Relaxed structures from a DFT study of an adatom of Co on free-standing monolayer phosphorene

They can include metastable forms and reference structures, such as a clean host or a free molecule. Learned potentials proposed many of the starting structures, and made any amorphous part.

A slab (CoP144, charge +2, net moment 1 μB), relaxed in r2SCAN+rVV10:
145
Lattice="19.7268 0 0 0 27.5215 0 0 0 18" pbc="T T F"
P 0 27.14 7.33
P 0 22.382 7.391
P 1.653 25.666 7.375
P 18.074 25.666 7.374
P 1.695 20.978 7.543
P 18.032 20.977 7.542
P 4.946 25.638 7.509
P 14.782 25.637 7.509
P 3.31 27.121 7.478
P 6.589 27.112 7.538
P 13.138 27.11 7.537
P 16.417 27.122 7.478
P 1.641 2.719 7.585
P 4.928 2.711 7.59
P 8.218 2.712 7.593
P 11.509 2.712 7.593
P 14.799 2.71 7.591
P 18.087 2.718 7.586
P 0 4.187 7.609
P 3.287 4.184 7.615
P 6.573 4.178 7.618
P 9.864 4.177 7.616
P 13.155 4.178 7.618
P 16.44 4.182 7.616
P 4.93 7.289 7.649
P 8.218 7.288 7.649
P 11.509 7.288 7.649
P 14.797 7.289 7.649
P 1.646 11.876 7.649
P 18.081 11.876 7.649
P 0 13.344 7.645
P 3.29 13.345 7.649
P 16.437 13.345 7.648
P 1.652 16.456 7.631
P 4.942 16.463 7.647
P 14.785 16.463 7.647
P 18.075 16.456 7.631
P 0 17.918 7.621
P 3.296 17.926 7.636
P 13.153 17.945 7.649
P 16.431 17.926 7.635
P 4.927 21.084 7.637
P 8.216 21.068 7.639
P 11.51 21.069 7.639
P 14.798 21.085 7.637
P 3.266 22.531 7.602
P 6.577 22.542 7.622
P 9.863 22.532 7.622
P 13.15 22.544 7.622
P 16.461 22.53 7.602
P 8.225 25.637 7.567
P 11.502 25.636 7.568
P 9.864 27.107 7.563
P 1.644 7.292 7.652
P 18.083 7.293 7.651
P 0 8.761 7.65
P 3.289 8.76 7.652
P 6.575 8.755 7.654
P 9.864 8.751 7.656
P 13.152 8.754 7.654
P 16.438 8.76 7.651
P 4.934 11.878 7.653
P 8.221 11.88 7.657
P 11.506 11.88 7.657
P 14.793 11.878 7.653
P 6.577 13.346 7.655
P 9.863 13.346 7.657
P 13.149 13.346 7.655
P 8.22 16.484 7.658
P 11.506 16.484 7.658
P 6.573 17.945 7.65
P 9.863 17.949 7.658
P 0 23.237 9.444
P 0.001 0.366 9.453
P 1.517 24.815 9.454
P 18.209 24.815 9.454
P 3.29 0.354 9.595
P 6.576 0.385 9.642
P 13.151 0.385 9.641
P 16.437 0.353 9.595
P 4.923 24.883 9.626
P 14.805 24.883 9.626
P 9.864 0.399 9.661
P 1.65 1.823 9.654
P 4.922 1.839 9.664
P 14.805 1.839 9.665
P 18.077 1.822 9.655
P 8.215 1.86 9.673
P 11.513 1.86 9.673
P 0 4.983 9.71
P 3.284 4.98 9.717
P 6.572 4.977 9.72
P 9.864 4.978 9.719
P 13.155 4.977 9.72
P 16.443 4.98 9.717
P 4.93 6.448 9.735
P 8.218 6.443 9.735
P 11.509 6.443 9.735
P 14.797 6.448 9.735
P 1.643 6.453 9.737
P 18.084 6.453 9.736
P 0 9.585 9.741
P 3.287 9.584 9.743
P 6.574 9.582 9.746
P 9.864 9.581 9.747
P 13.153 9.582 9.746
P 16.44 9.584 9.742
P 8.22 11.046 9.747
P 11.507 11.046 9.747
P 1.644 11.055 9.741
P 4.932 11.051 9.745
P 14.795 11.051 9.744
P 18.083 11.055 9.741
P 0 14.173 9.733
P 3.288 14.175 9.738
P 6.577 14.177 9.746
P 9.863 14.184 9.746
P 13.15 14.177 9.745
P 16.439 14.175 9.737
P 1.643 15.644 9.726
P 4.932 15.643 9.74
P 8.218 15.647 9.747
P 11.509 15.647 9.747
P 14.795 15.643 9.74
P 18.084 15.644 9.726
P 0 18.76 9.701
P 3.286 18.77 9.72
P 6.569 18.788 9.738
P 9.864 18.79 9.745
P 13.157 18.788 9.737
P 16.44 18.77 9.72
P 1.638 20.233 9.662
P 18.089 20.233 9.662
P 4.92 20.252 9.727
P 8.215 20.255 9.735
P 11.512 20.255 9.735
P 14.806 20.252 9.727
P 3.258 23.438 9.689
P 6.558 23.397 9.699
P 9.863 23.383 9.704
P 13.169 23.397 9.7
P 16.47 23.437 9.688
P 8.217 24.853 9.677
P 11.509 24.853 9.678
Co 0.001 26.044 10.67

A slab (CoP144, charge +1, net moment 2 μB), relaxed in r2SCAN+rVV10:
145
Lattice="19.7268 0 0 0 27.5215 0 0 0 18" pbc="T T F"
P 0 27.138 7.334
P -0.001 22.379 7.403
P 1.655 25.666 7.382
P 18.072 25.665 7.381
P 4.948 25.636 7.522
P 14.779 25.635 7.522
P 3.312 27.121 7.489
P 16.414 27.12 7.489
P 1.643 2.718 7.59
P 4.93 2.707 7.599
P 8.22 2.706 7.603
P 11.507 2.706 7.602
P 14.797 2.706 7.599
P 18.085 2.717 7.591
P 0 4.185 7.61
P 3.29 4.181 7.618
P 6.575 4.176 7.623
P 9.863 4.178 7.621
P 13.153 4.176 7.621
P 16.438 4.18 7.617
P 1.653 16.455 7.649
P 18.074 16.455 7.649
P 0 17.916 7.639
P 1.697 20.976 7.554
P 18.029 20.976 7.555
P 4.93 21.083 7.649
P 3.267 22.529 7.613
P 6.579 22.543 7.636
P 9.864 22.534 7.638
P 13.148 22.542 7.637
P 16.459 22.53 7.616
P 8.227 25.632 7.583
P 11.5 25.632 7.583
P 6.592 27.112 7.551
P 9.863 27.108 7.579
P 13.135 27.111 7.551
P 1.645 7.293 7.657
P 4.932 7.289 7.656
P 8.219 7.286 7.658
P 11.508 7.286 7.657
P 14.795 7.289 7.656
P 18.082 7.294 7.657
P 0 8.761 7.658
P 3.29 8.761 7.66
P 6.577 8.758 7.664
P 9.863 8.755 7.665
P 13.15 8.757 7.663
P 16.437 8.761 7.659
P 1.646 11.877 7.666
P 4.936 11.878 7.671
P 8.222 11.879 7.675
P 11.505 11.879 7.675
P 14.79 11.878 7.671
P 18.08 11.877 7.666
P 0 13.345 7.664
P 3.292 13.346 7.668
P 6.58 13.349 7.676
P 13.147 13.349 7.676
P 16.435 13.346 7.668
P 9.863 13.351 7.678
P 4.944 16.461 7.666
P 8.222 16.48 7.677
P 11.505 16.48 7.678
P 14.783 16.461 7.666
P 3.298 17.925 7.654
P 6.575 17.945 7.669
P 13.152 17.946 7.669
P 16.429 17.925 7.655
P 9.863 17.951 7.678
P 8.218 21.065 7.652
P 11.509 21.064 7.653
P 14.798 21.083 7.651
P 0.001 0.371 9.456
P 0 23.236 9.455
P 1.518 24.813 9.46
P 18.209 24.813 9.46
P 3.29 0.355 9.604
P 16.437 0.354 9.604
P 4.924 24.882 9.637
P 14.803 24.882 9.638
P 6.577 0.385 9.653
P 9.863 0.397 9.675
P 13.149 0.385 9.654
P 1.65 1.824 9.658
P 4.922 1.84 9.673
P 14.805 1.84 9.673
P 18.077 1.823 9.659
P 8.215 1.864 9.684
P 11.512 1.864 9.684
P 0 4.981 9.71
P 3.286 4.978 9.718
P 6.573 4.973 9.723
P 9.864 4.973 9.722
P 13.154 4.973 9.722
P 16.441 4.978 9.717
P 1.644 6.45 9.739
P 4.931 6.447 9.74
P 8.219 6.444 9.741
P 11.508 6.443 9.74
P 14.795 6.446 9.739
P 18.083 6.45 9.739
P 0 9.581 9.748
P 1.644 15.644 9.743
P 18.083 15.643 9.743
P 0 18.762 9.716
P 3.287 18.772 9.735
P 16.44 18.771 9.737
P 1.639 20.234 9.673
P 18.088 20.234 9.674
P 4.921 20.254 9.738
P 8.215 20.259 9.748
P 11.511 20.259 9.749
P 14.805 20.253 9.741
P 3.259 23.437 9.697
P 6.559 23.393 9.713
P 9.863 23.378 9.72
P 13.168 23.393 9.713
P 16.469 23.438 9.7
P 8.218 24.854 9.693
P 11.509 24.854 9.693
P 3.288 9.58 9.75
P 6.576 9.576 9.755
P 9.864 9.573 9.757
P 13.151 9.576 9.755
P 16.439 9.58 9.75
P 4.933 11.049 9.758
P 8.221 11.046 9.762
P 11.506 11.045 9.762
P 14.794 11.048 9.758
P 1.645 11.051 9.753
P 18.082 11.051 9.753
P 0 14.173 9.751
P 3.289 14.175 9.756
P 6.579 14.175 9.765
P 9.863 14.181 9.766
P 13.148 14.175 9.766
P 16.438 14.174 9.756
P 4.934 15.644 9.757
P 14.793 15.644 9.757
P 8.219 15.65 9.766
P 11.508 15.65 9.766
P 6.57 18.788 9.754
P 9.863 18.788 9.763
P 13.156 18.787 9.755
Co 0.001 26.046 10.666

A slab (CoP144, net moment 1 μB), relaxed in r2SCAN+rVV10:
145
Lattice="19.7268 0 0 0 27.5215 0 0 0 18" pbc="T T F"
P 0 27.126 7.364
P 1.649 25.649 7.454
P 4.948 25.639 7.543
P 14.779 25.639 7.542
P 18.078 25.649 7.453
P 3.302 27.11 7.528
P 16.425 27.11 7.526
P 1.643 2.694 7.646
P 4.93 2.718 7.621
P 8.218 2.727 7.615
P 11.508 2.727 7.614
P 14.797 2.719 7.619
P 18.084 2.694 7.645
P 9.863 4.197 7.646
P 13.156 4.193 7.65
P 1.671 21.017 7.642
P 18.056 21.017 7.642
P 0 22.453 7.553
P 6.576 22.517 7.648
P 9.864 22.51 7.639
P 13.151 22.516 7.647
P 8.225 25.639 7.578
P 11.502 25.64 7.577
P 6.588 27.117 7.56
P 9.863 27.113 7.575
P 13.139 27.117 7.558
P 0 4.161 7.669
P 3.277 4.176 7.664
P 6.571 4.193 7.652
P 16.45 4.176 7.663
P 1.643 7.293 7.719
P 4.929 7.296 7.714
P 8.218 7.299 7.709
P 11.509 7.299 7.708
P 14.798 7.296 7.712
P 18.084 7.293 7.719
P 0 8.762 7.733
P 3.285 8.764 7.732
P 6.572 8.766 7.728
P 9.863 8.767 7.726
P 13.154 8.766 7.727
P 16.442 8.764 7.731
P 11.507 11.879 7.75
P 14.795 11.879 7.75
P 0 13.348 7.75
P 1.647 16.461 7.734
P 4.935 16.459 7.738
P 8.219 16.465 7.739
P 11.508 16.465 7.739
P 14.792 16.458 7.737
P 18.081 16.461 7.733
P 0 17.928 7.716
P 3.292 17.928 7.72
P 6.574 17.933 7.723
P 9.863 17.933 7.726
P 13.153 17.933 7.722
P 16.435 17.928 7.719
P 8.217 21.044 7.673
P 11.51 21.043 7.673
P 4.924 21.059 7.679
P 14.804 21.059 7.679
P 3.278 22.53 7.654
P 16.45 22.53 7.653
P 1.644 11.879 7.751
P 4.932 11.879 7.751
P 8.22 11.879 7.75
P 18.083 11.879 7.75
P 3.288 13.348 7.751
P 6.576 13.348 7.753
P 9.863 13.348 7.751
P 13.151 13.348 7.752
P 16.439 13.348 7.75
P 0 0.293 9.524
P 3.303 0.345 9.642
P 16.424 0.345 9.64
P 0 23.298 9.635
P 1.518 24.893 9.583
P 18.209 24.893 9.582
P 6.58 0.391 9.66
P 9.864 0.403 9.67
P 13.147 0.392 9.659
P 1.638 1.784 9.704
P 4.923 1.841 9.686
P 14.804 1.841 9.685
P 18.088 1.784 9.703
P 8.217 1.867 9.687
P 11.51 1.867 9.687
P 6.566 23.391 9.713
P 9.864 23.378 9.709
P 13.161 23.391 9.712
P 3.259 23.454 9.712
P 16.468 23.455 9.712
P 8.221 24.847 9.681
P 11.507 24.847 9.68
P 4.933 24.873 9.652
P 14.793 24.873 9.651
P 0 4.961 9.767
P 3.287 4.964 9.767
P 6.575 4.97 9.759
P 9.864 4.973 9.754
P 13.152 4.97 9.757
P 16.44 4.965 9.765
P 1.642 6.434 9.794
P 4.929 6.438 9.789
P 8.219 6.442 9.784
P 11.509 6.442 9.783
P 14.797 6.438 9.788
P 18.084 6.434 9.794
P 0 9.574 9.827
P 3.287 9.574 9.827
P 6.575 9.572 9.825
P 9.864 9.571 9.823
P 13.152 9.572 9.824
P 16.44 9.574 9.825
P 1.644 11.045 9.836
P 4.932 11.044 9.836
P 8.22 11.042 9.835
P 11.507 11.042 9.834
P 14.795 11.044 9.835
P 18.083 11.045 9.836
P 0 14.181 9.836
P 3.287 14.18 9.837
P 6.577 14.178 9.84
P 9.864 14.181 9.838
P 13.15 14.178 9.839
P 16.439 14.18 9.836
P 4.933 15.649 9.832
P 14.794 15.649 9.831
P 1.644 15.652 9.829
P 8.219 15.651 9.833
P 11.508 15.651 9.833
P 18.083 15.651 9.828
P 0 18.786 9.79
P 3.287 18.786 9.795
P 6.572 18.79 9.8
P 9.864 18.787 9.802
P 13.155 18.79 9.799
P 16.44 18.786 9.794
P 1.643 20.257 9.756
P 4.927 20.262 9.779
P 8.219 20.258 9.777
P 11.509 20.258 9.776
P 14.8 20.262 9.778
P 18.083 20.256 9.756
Co 0 26.006 10.636

A slab (CoP144, net moment 1 μB), relaxed in r2SCAN+rVV10:
145
Lattice="19.7268 0 0 0 27.5215 0 0 0 18" pbc="T T F"
P 1.716 25.615 7.451
P 18.012 25.614 7.452
P 1.675 21.023 7.642
P 18.052 21.023 7.641
P 0 22.463 7.578
P 1.644 11.866 7.735
P 4.933 11.867 7.735
P 8.221 11.868 7.736
P 11.507 11.868 7.736
P 14.794 11.867 7.735
P 18.083 11.866 7.735
P 0 13.335 7.72
P 3.288 13.336 7.72
P 6.576 13.337 7.721
P 9.864 13.339 7.721
P 13.151 13.337 7.721
P 16.439 13.336 7.72
P 1.648 16.454 7.685
P 4.936 16.455 7.693
P 8.222 16.457 7.695
P 11.505 16.457 7.695
P 14.791 16.455 7.693
P 18.079 16.454 7.685
P 0 17.921 7.678
P 3.293 17.924 7.683
P 6.578 17.927 7.689
P 9.863 17.929 7.689
P 13.149 17.927 7.689
P 16.434 17.924 7.682
P 4.947 21.048 7.681
P 14.779 21.048 7.681
P 8.22 21.06 7.691
P 11.506 21.06 7.691
P 3.304 22.515 7.709
P 6.579 22.532 7.691
P 9.863 22.529 7.699
P 13.147 22.532 7.691
P 16.423 22.514 7.708
P 4.917 25.705 7.726
P 8.223 25.662 7.729
P 11.505 25.662 7.73
P 14.81 25.704 7.726
P 3.265 27.169 7.734
P 16.462 27.168 7.735
P 4.921 2.704 7.817
P 8.216 2.708 7.814
P 11.512 2.708 7.815
P 14.807 2.704 7.818
P 0.001 4.191 7.843
P 3.278 4.174 7.828
P 6.567 4.171 7.819
P 9.864 4.174 7.814
P 13.161 4.171 7.82
P 16.449 4.173 7.829
P 1.644 7.281 7.802
P 4.935 7.287 7.786
P 8.219 7.283 7.788
P 11.509 7.283 7.788
P 14.793 7.287 7.786
P 18.083 7.281 7.802
P 0 8.75 7.782
P 3.287 8.752 7.777
P 6.579 8.757 7.77
P 9.864 8.75 7.774
P 13.149 8.757 7.77
P 16.441 8.752 7.777
P 6.586 27.14 7.761
P 9.864 27.134 7.758
P 13.142 27.14 7.762
P 1.621 2.705 7.876
P 18.107 2.705 7.877
P 0 26.916 7.992
P 1.639 24.792 9.519
P 18.088 24.79 9.519
P 0 23.305 9.643
P 1.64 20.227 9.738
P 18.086 20.227 9.738
P 1.645 11.071 9.836
P 4.933 11.07 9.834
P 8.221 11.07 9.835
P 11.506 11.07 9.835
P 14.794 11.07 9.835
P 18.082 11.071 9.836
P 0 14.182 9.8
P 3.287 14.181 9.801
P 6.577 14.179 9.803
P 9.863 14.179 9.803
P 13.15 14.179 9.803
P 16.44 14.181 9.801
P 4.932 15.648 9.788
P 8.22 15.649 9.79
P 11.507 15.649 9.791
P 14.795 15.648 9.788
P 1.644 15.65 9.781
P 18.083 15.65 9.781
P 0 18.755 9.76
P 3.288 18.761 9.766
P 6.579 18.752 9.777
P 9.863 18.76 9.776
P 13.148 18.752 9.778
P 16.439 18.761 9.766
P 4.938 20.224 9.768
P 8.218 20.227 9.778
P 11.508 20.227 9.778
P 14.789 20.224 9.768
P 3.304 23.33 9.808
P 9.863 23.337 9.793
P 13.156 23.35 9.784
P 16.422 23.329 9.807
P 6.571 23.35 9.784
P 4.93 24.821 9.796
P 8.222 24.809 9.805
P 11.505 24.809 9.806
P 14.797 24.82 9.796
P 3.227 0.402 9.886
P 6.578 0.385 9.865
P 9.864 0.397 9.866
P 13.149 0.385 9.866
P 16.501 0.403 9.887
P 4.916 1.831 9.889
P 14.812 1.832 9.89
P 8.217 1.866 9.895
P 11.511 1.866 9.896
P 0.001 5.028 9.926
P 3.297 5.021 9.911
P 6.573 5.01 9.902
P 9.864 5.008 9.897
P 13.155 5.01 9.902
P 16.431 5.02 9.911
P 1.652 6.491 9.905
P 4.937 6.489 9.883
P 8.219 6.477 9.885
P 11.508 6.477 9.885
P 14.791 6.489 9.883
P 18.075 6.491 9.905
P 0 9.603 9.859
P 3.289 9.601 9.856
P 6.577 9.601 9.851
P 9.864 9.599 9.853
P 13.15 9.601 9.851
P 16.438 9.601 9.856
P 1.726 2.022 10.014
P 18.003 2.023 10.015
Co 0 26.245 10.132
P 0.001 0.765 10.549

A slab (CoP144, net moment 3 μB), relaxed in r2SCAN+rVV10:
145
Lattice="19.7268 0 0 0 27.5215 0 0 0 18" pbc="T T F"
P 1.631 25.659 7.319
P 18.095 25.659 7.321
P 0 27.137 7.276
P 0 22.418 7.421
P 3.289 27.114 7.449
P 4.935 25.64 7.493
P 14.792 25.639 7.495
P 6.585 27.11 7.52
P 9.864 27.107 7.547
P 13.142 27.11 7.522
P 16.437 27.114 7.451
P 1.633 2.699 7.591
P 4.921 2.701 7.595
P 8.218 2.712 7.591
P 11.51 2.712 7.592
P 14.806 2.701 7.597
P 18.093 2.699 7.592
P 0 4.173 7.63
P 3.276 4.167 7.63
P 6.564 4.172 7.628
P 9.864 4.182 7.621
P 13.163 4.172 7.63
P 16.451 4.167 7.632
P 1.685 21.005 7.579
P 18.042 21.005 7.579
P 8.213 21.065 7.65
P 6.573 22.542 7.627
P 9.863 22.529 7.622
P 13.154 22.543 7.628
P 3.258 22.551 7.624
P 16.469 22.551 7.625
P 8.224 25.633 7.551
P 11.503 25.633 7.552
P 1.641 7.289 7.679
P 4.927 7.289 7.678
P 8.217 7.287 7.679
P 11.511 7.287 7.68
P 14.8 7.288 7.68
P 18.085 7.289 7.68
P 0 8.759 7.694
P 3.284 8.758 7.694
P 6.573 8.757 7.693
P 9.864 8.754 7.693
P 13.155 8.757 7.694
P 16.442 8.758 7.695
P 1.644 11.878 7.704
P 4.932 11.88 7.707
P 8.22 11.88 7.709
P 11.507 11.88 7.71
P 14.795 11.879 7.708
P 18.083 11.878 7.705
P 0 13.347 7.703
P 3.287 13.348 7.705
P 6.576 13.349 7.71
P 13.151 13.349 7.711
P 16.439 13.348 7.706
P 9.864 13.35 7.71
P 1.648 16.464 7.682
P 4.936 16.468 7.695
P 8.219 16.483 7.701
P 11.507 16.483 7.701
P 14.79 16.468 7.696
P 18.078 16.464 7.683
P 0 17.928 7.66
P 3.292 17.934 7.675
P 6.571 17.948 7.687
P 13.156 17.948 7.687
P 16.435 17.934 7.675
P 9.864 17.952 7.694
P 4.914 21.095 7.658
P 11.514 21.065 7.65
P 14.813 21.095 7.659
P 0.001 0.333 9.478
P 0 23.281 9.488
P 1.509 24.868 9.463
P 18.218 24.868 9.465
P 3.276 0.321 9.585
P 16.451 0.321 9.587
P 6.575 0.372 9.625
P 9.863 0.389 9.645
P 13.152 0.373 9.626
P 4.921 24.902 9.615
P 14.806 24.901 9.617
P 1.644 1.796 9.667
P 4.907 1.81 9.66
P 14.82 1.81 9.662
P 18.083 1.796 9.668
P 8.212 1.851 9.663
P 11.514 1.852 9.664
P 0 4.962 9.743
P 3.282 4.959 9.737
P 6.57 4.96 9.732
P 9.863 4.962 9.727
P 13.157 4.96 9.734
P 16.445 4.959 9.739
P 0 18.784 9.74
P 1.636 20.259 9.706
P 8.214 20.271 9.75
P 18.091 20.259 9.706
P 6.552 23.411 9.693
P 9.863 23.389 9.695
P 13.174 23.411 9.695
P 3.242 23.474 9.701
P 16.485 23.474 9.703
P 8.217 24.862 9.662
P 11.509 24.862 9.663
P 1.642 6.433 9.761
P 4.926 6.43 9.756
P 8.216 6.431 9.755
P 11.51 6.431 9.756
P 14.801 6.43 9.758
P 18.085 6.433 9.762
P 0 9.576 9.791
P 3.286 9.575 9.789
P 6.574 9.572 9.786
P 9.863 9.57 9.786
P 13.153 9.573 9.788
P 16.441 9.575 9.791
P 1.643 11.046 9.795
P 4.931 11.044 9.794
P 8.22 11.041 9.794
P 11.507 11.042 9.795
P 14.796 11.044 9.795
P 18.084 11.046 9.795
P 0 14.183 9.791
P 3.286 14.184 9.792
P 6.576 14.183 9.796
P 9.863 14.189 9.796
P 13.15 14.183 9.797
P 16.441 14.184 9.793
P 1.643 15.655 9.782
P 4.931 15.653 9.788
P 8.218 15.658 9.791
P 11.509 15.658 9.792
P 14.795 15.653 9.79
P 18.084 15.655 9.782
P 3.281 18.793 9.754
P 6.566 18.803 9.766
P 9.863 18.802 9.772
P 13.16 18.803 9.766
P 16.445 18.793 9.755
P 4.919 20.272 9.75
P 11.512 20.271 9.75
P 14.808 20.272 9.751
Co 0.001 26.05 10.724

A slab (CoP144, net moment 3 μB), relaxed in r2SCAN+rVV10:
145
Lattice="19.7268 0 0 0 27.5215 0 0 0 18" pbc="T T F"
P 1.724 25.607 7.216
P 18.003 25.607 7.221
P 0 22.409 7.42
P 0 26.984 7.425
P 1.687 20.989 7.542
P 18.04 20.989 7.543
P 0 17.91 7.633
P 3.294 17.917 7.644
P 16.433 17.916 7.644
P 4.94 21.045 7.613
P 8.218 21.049 7.617
P 11.51 21.049 7.617
P 14.787 21.044 7.613
P 3.293 22.506 7.59
P 6.576 22.523 7.594
P 9.864 22.517 7.6
P 13.151 22.523 7.595
P 16.434 22.506 7.591
P 8.224 25.648 7.584
P 11.505 25.648 7.585
P 4.923 25.703 7.564
P 14.806 25.704 7.566
P 6.594 27.136 7.605
P 9.864 27.121 7.612
P 13.134 27.137 7.606
P 3.267 27.165 7.563
P 16.461 27.165 7.566
P 4.918 2.697 7.719
P 8.214 2.71 7.697
P 11.513 2.71 7.698
P 14.81 2.695 7.721
P 6.56 4.169 7.726
P 9.864 4.176 7.712
P 13.168 4.168 7.726
P 4.933 7.287 7.721
P 8.218 7.285 7.716
P 11.51 7.285 7.715
P 14.795 7.287 7.721
P 0 8.746 7.74
P 3.283 8.749 7.729
P 16.445 8.749 7.729
P 6.577 8.759 7.71
P 9.864 8.751 7.712
P 13.151 8.758 7.71
P 1.645 11.866 7.702
P 4.933 11.87 7.699
P 8.221 11.872 7.696
P 11.506 11.872 7.696
P 14.794 11.87 7.699
P 18.083 11.866 7.703
P 0 13.335 7.691
P 3.288 13.337 7.691
P 6.576 13.34 7.69
P 9.864 13.343 7.689
P 13.151 13.34 7.69
P 16.44 13.337 7.691
P 1.65 16.446 7.653
P 18.077 16.446 7.653
P 4.939 16.451 7.664
P 8.222 16.46 7.668
P 11.506 16.46 7.668
P 14.789 16.45 7.664
P 6.576 17.927 7.654
P 9.864 17.931 7.655
P 13.151 17.927 7.654
P 0 4.186 7.793
P 3.264 4.153 7.764
P 16.464 4.152 7.765
P 1.642 7.276 7.757
P 18.085 7.276 7.757
P 1.604 2.687 7.851
P 18.124 2.686 7.853
P 1.583 24.843 9.305
P 18.144 24.842 9.31
P 0.001 23.327 9.44
P 4.924 24.854 9.644
P 14.803 24.854 9.646
P 3.22 0.373 9.742
P 6.588 0.354 9.716
P 9.864 0.378 9.723
P 13.139 0.354 9.718
P 16.508 0.372 9.744
P 0 18.77 9.703
P 3.285 18.776 9.719
P 6.576 18.774 9.735
P 9.864 18.78 9.734
P 13.151 18.774 9.734
P 16.442 18.775 9.719
P 1.639 20.243 9.658
P 4.931 20.245 9.71
P 8.217 20.248 9.716
P 11.511 20.248 9.716
P 14.796 20.244 9.71
P 18.088 20.242 9.659
P 3.266 23.404 9.666
P 6.558 23.371 9.672
P 9.864 23.352 9.682
P 13.169 23.371 9.672
P 16.461 23.403 9.668
P 8.218 24.824 9.672
P 11.509 24.823 9.673
Co 19.725 26.601 9.68
P 4.922 1.787 9.772
P 8.217 1.843 9.767
P 11.51 1.843 9.767
P 14.806 1.787 9.774
P 3.303 5.004 9.847
P 6.574 4.992 9.814
P 9.864 4.99 9.803
P 13.154 4.992 9.814
P 16.425 5.004 9.848
P 4.94 6.475 9.811
P 8.22 6.46 9.806
P 11.508 6.46 9.805
P 14.787 6.475 9.812
P 0 9.594 9.819
P 3.291 9.591 9.811
P 6.578 9.589 9.797
P 9.864 9.586 9.797
P 13.149 9.588 9.797
P 16.436 9.591 9.811
P 1.647 11.061 9.799
P 4.935 11.06 9.793
P 8.222 11.058 9.789
P 11.506 11.058 9.789
P 14.792 11.06 9.793
P 18.081 11.061 9.8
P 0 14.18 9.772
P 3.288 14.18 9.773
P 6.578 14.178 9.774
P 9.864 14.179 9.773
P 13.149 14.178 9.774
P 16.439 14.179 9.773
P 1.644 15.65 9.752
P 4.934 15.648 9.76
P 8.22 15.65 9.763
P 11.507 15.65 9.763
P 14.794 15.648 9.76
P 18.083 15.649 9.752
P 0 5.017 9.873
P 1.66 6.477 9.858
P 18.068 6.477 9.858
P 1.775 2.043 9.991
P 17.952 2.043 9.994
P 0 0.985 10.784

A slab (CoP144, net moment 1 μB), relaxed in r2SCAN+rVV10:
145
Lattice="19.7268 0 0 0 27.5215 0 0 0 18" pbc="T T F"
P 3.383 27.214 7.604
P 4.97 2.768 7.747
P 8.236 2.772 7.729
P 6.566 22.467 7.744
P 9.842 22.457 7.737
P 18.034 25.549 7.65
P 14.76 25.63 7.713
P 4.966 25.666 7.697
P 8.237 25.664 7.693
P 11.492 25.655 7.684
P 0.004 27.011 7.731
P 6.602 27.132 7.712
P 9.869 27.142 7.688
P 13.138 27.123 7.704
P 16.431 27.082 7.703
P 1.628 2.682 7.828
P 11.528 2.748 7.758
P 14.813 2.703 7.804
P 3.265 4.167 7.829
P 9.891 4.229 7.783
P 13.189 4.197 7.815
P 6.603 4.261 7.764
P 8.199 20.982 7.785
P 11.493 20.994 7.799
P 13.128 22.472 7.77
P 1.793 25.673 7.789
P 18.11 2.654 7.875
P 16.48 4.136 7.868
P 19.719 4.154 7.853
P 1.647 7.294 7.886
P 4.93 7.303 7.863
P 8.232 7.315 7.859
P 11.522 7.309 7.864
P 14.813 7.297 7.881
P 18.09 7.291 7.897
P 0.003 8.761 7.905
P 3.284 8.77 7.891
P 6.576 8.773 7.881
P 9.879 8.782 7.88
P 13.171 8.771 7.891
P 16.453 8.766 7.904
P 1.64 11.885 7.925
P 4.925 11.883 7.916
P 8.215 11.879 7.909
P 11.511 11.881 7.911
P 14.8 11.882 7.919
P 18.086 11.885 7.927
P 6.571 13.349 7.915
P 9.862 13.345 7.913
P -0.001 13.356 7.932
P 3.282 13.354 7.925
P 13.155 13.35 7.917
P 16.442 13.353 7.928
P 8.203 16.446 7.897
P 11.5 16.441 7.895
P 1.628 16.485 7.938
P 4.907 16.466 7.915
P 14.799 16.46 7.912
P 18.085 16.48 7.935
P 3.273 17.949 7.924
P 6.561 17.922 7.891
P 9.853 17.908 7.873
P 13.143 17.914 7.89
P 16.436 17.94 7.915
P 19.717 17.96 7.949
P 4.895 21.03 7.857
P 14.781 21.012 7.851
P 1.591 21.102 7.947
P 3.263 22.523 7.901
P 16.394 22.513 7.919
P 18.105 21.132 7.955
P 0.006 22.63 8.071
P 3.389 0.418 9.733
P 0.015 0.269 9.827
P 16.419 0.313 9.827
P 6.605 0.439 9.805
P 9.867 0.427 9.786
P 13.131 0.386 9.81
P 4.98 1.931 9.814
P 8.24 1.906 9.803
P 11.516 1.882 9.827
P 6.608 23.369 9.792
P 9.839 23.354 9.797
P 13.074 23.371 9.829
P 4.982 24.831 9.817
P 8.231 24.834 9.778
P 11.451 24.83 9.775
P 17.908 24.784 9.76
P 14.667 24.866 9.827
P 1.669 1.775 9.893
P 14.804 1.817 9.865
P 0.012 4.966 9.946
P 3.298 4.965 9.928
P 6.597 4.99 9.885
P 9.876 4.986 9.898
P 13.163 4.975 9.92
P 4.938 6.442 9.936
P 8.237 6.463 9.934
P 11.523 6.451 9.939
P 9.846 18.768 9.947
P 8.21 20.243 9.907
P 11.487 20.237 9.915
P 2.111 25.264 9.943
P 18.081 1.755 9.952
P 16.451 4.964 9.957
P 1.655 6.437 9.963
P 14.811 6.439 9.958
P 18.093 6.435 9.975
P 0.004 9.574 9.998
P 3.291 9.573 9.989
P 6.577 9.571 9.98
P 9.87 9.576 9.979
P 13.158 9.575 9.988
P 16.443 9.577 9.998
P 1.647 11.044 10.008
P 4.934 11.044 9.999
P 8.22 11.042 9.992
P 11.514 11.047 9.996
P 14.799 11.048 10.004
P 18.088 11.046 10.01
P 3.282 14.178 10.015
P 6.569 14.175 10.003
P 9.857 14.17 10.001
P 13.148 14.176 10.005
P 16.435 14.177 10.017
P 19.723 14.181 10.021
P 4.926 15.648 10.007
P 8.214 15.643 9.994
P 11.499 15.642 9.993
P 14.791 15.647 10.005
P 18.077 15.649 10.021
P 1.64 15.651 10.023
P 3.286 18.792 10.006
P 6.569 18.774 9.967
P 13.123 18.761 9.968
P 16.421 18.783 9.994
P 19.712 18.793 10.037
P 14.761 20.236 9.954
P 1.638 20.262 10.023
P 4.935 20.258 9.963
P 18.06 20.259 10.024
P 3.316 23.413 9.958
P 16.271 23.389 9.99
P 19.546 23.381 10.172
Co 0.067 25.607 10.396
